Relaxed structures: V7Rh

In V7Rh, every Rh atom was replaced by Cu, Ag or Ir. Each began in the structure of V7Rh, and the atoms and the lattice relaxed within its symmetry.

V7Rh (Im-3m), relaxed in PBEsol (our DFT code):
{"group": "Im-3m", "cell": {"a": 5.909}, "sites": [["Rh", "2a", 0, 0, 0], ["V", "6b", 0, 0, 0.5], ["V", "8c", 0.25, 0.25, 0.25]]}

V7Rh (Im-3m), relaxed in BEEF-vdW (VASP):
{"group": "Im-3m", "cell": {"a": 5.991}, "sites": [["Rh", "2a", 0, 0, 0], ["V", "6b", 0, 0, 0.5], ["V", "8c", 0.25, 0.25, 0.25]]}

V7Rh (Im-3m), relaxed in r2SCAN+SOC (our DFT code):
{"group": "Im-3m", "cell": {"a": 5.953}, "sites": [["Rh", "2a", 0, 0, 0], ["V", "6b", 0, 0, 0.5], ["V", "8c", 0.25, 0.25, 0.25]]}

V7Rh (Im-3m), relaxed in HSE06 (our DFT code):
{"group": "Im-3m", "cell": {"a": 5.918}, "sites": [["Rh", "2a", 0, 0, 0], ["V", "6b", 0, 0, 0.5], ["V", "8c", 0.25, 0.25, 0.25]]}

V7Rh (Im-3m), relaxed in LDA (SIESTA):
{"group": "Im-3m", "cell": {"a": 5.87}, "sites": [["Rh", "2a", 0, 0, 0], ["V", "6b", 0, 0, 0.5], ["V", "8c", 0.25, 0.25, 0.25]]}

V7Cu (Im-3m), relaxed in PBEsol (our DFT code):
{"group": "Im-3m", "cell": {"a": 5.878}, "sites": [["Cu", "2a", 0, 0, 0], ["V", "6b", 0, 0, 0.5], ["V", "8c", 0.25, 0.25, 0.25]]}

V7Cu (Im-3m), relaxed in BEEF-vdW (VASP):
{"group": "Im-3m", "cell": {"a": 5.964}, "sites": [["Cu", "2a", 0, 0, 0], ["V", "6b", 0, 0, 0.5], ["V", "8c", 0.25, 0.25, 0.25]]}

V7Cu (Im-3m), relaxed in r2SCAN+SOC (our DFT code):
{"group": "Im-3m", "cell": {"a": 5.921}, "sites": [["Cu", "2a", 0, 0, 0], ["V", "6b", 0, 0, 0.5], ["V", "8c", 0.25, 0.25, 0.25]]}

V7Cu (Im-3m), relaxed in HSE06 (our DFT code):
{"group": "Im-3m", "cell": {"a": 5.895}, "sites": [["Cu", "2a", 0, 0, 0], ["V", "6b", 0, 0, 0.5], ["V", "8c", 0.25, 0.25, 0.25]]}

V7Ag (Im-3m), relaxed in PBEsol (our DFT code):
{"group": "Im-3m", "cell": {"a": 5.978}, "sites": [["Ag", "2a", 0, 0, 0], ["V", "6b", 0, 0, 0.5], ["V", "8c", 0.25, 0.25, 0.25]]}

V7Ag (Im-3m), relaxed in BEEF-vdW (VASP):
{"group": "Im-3m", "cell": {"a": 6.067}, "sites": [["Ag", "2a", 0, 0, 0], ["V", "6b", 0, 0, 0.5], ["V", "8c", 0.25, 0.25, 0.25]]}

V7Ag (Im-3m), relaxed in r2SCAN+SOC (our DFT code):
{"group": "Im-3m", "cell": {"a": 6.023}, "sites": [["Ag", "2a", 0, 0, 0], ["V", "6b", 0, 0, 0.5], ["V", "8c", 0.25, 0.25, 0.25]]}

V7Ag (Im-3m), relaxed in HSE06 (our DFT code):
{"group": "Im-3m", "cell": {"a": 5.991}, "sites": [["Ag", "2a", 0, 0, 0], ["V", "6b", 0, 0, 0.5], ["V", "8c", 0.25, 0.25, 0.25]]}

V7Ir (Im-3m), relaxed in PBEsol (our DFT code):
{"group": "Im-3m", "cell": {"a": 5.918}, "sites": [["Ir", "2a", 0, 0, 0], ["V", "6b", 0, 0, 0.5], ["V", "8c", 0.25, 0.25, 0.25]]}

V7Ir (Im-3m), relaxed in BEEF-vdW (VASP):
{"group": "Im-3m", "cell": {"a": 5.993}, "sites": [["Ir", "2a", 0, 0, 0], ["V", "6b", 0, 0, 0.5], ["V", "8c", 0.25, 0.25, 0.25]]}

V7Ir (Im-3m), relaxed in r2SCAN+SOC (our DFT code):
{"group": "Im-3m", "cell": {"a": 5.958}, "sites": [["Ir", "2a", 0, 0, 0], ["V", "6b", 0, 0, 0.5], ["V", "8c", 0.25, 0.25, 0.25]]}

V7Ir (Im-3m), relaxed in HSE06 (our DFT code):
{"group": "Im-3m", "cell": {"a": 5.925}, "sites": [["Ir", "2a", 0, 0, 0], ["V", "6b", 0, 0, 0.5], ["V", "8c", 0.25, 0.25, 0.25]]}

V7Ir (Im-3m), relaxed in LDA (SIESTA):
{"group": "Im-3m", "cell": {"a": 5.88}, "sites": [["Ir", "2a", 0, 0, 0], ["V", "6b", 0, 0, 0.5], ["V", "8c", 0.25, 0.25, 0.25]]}
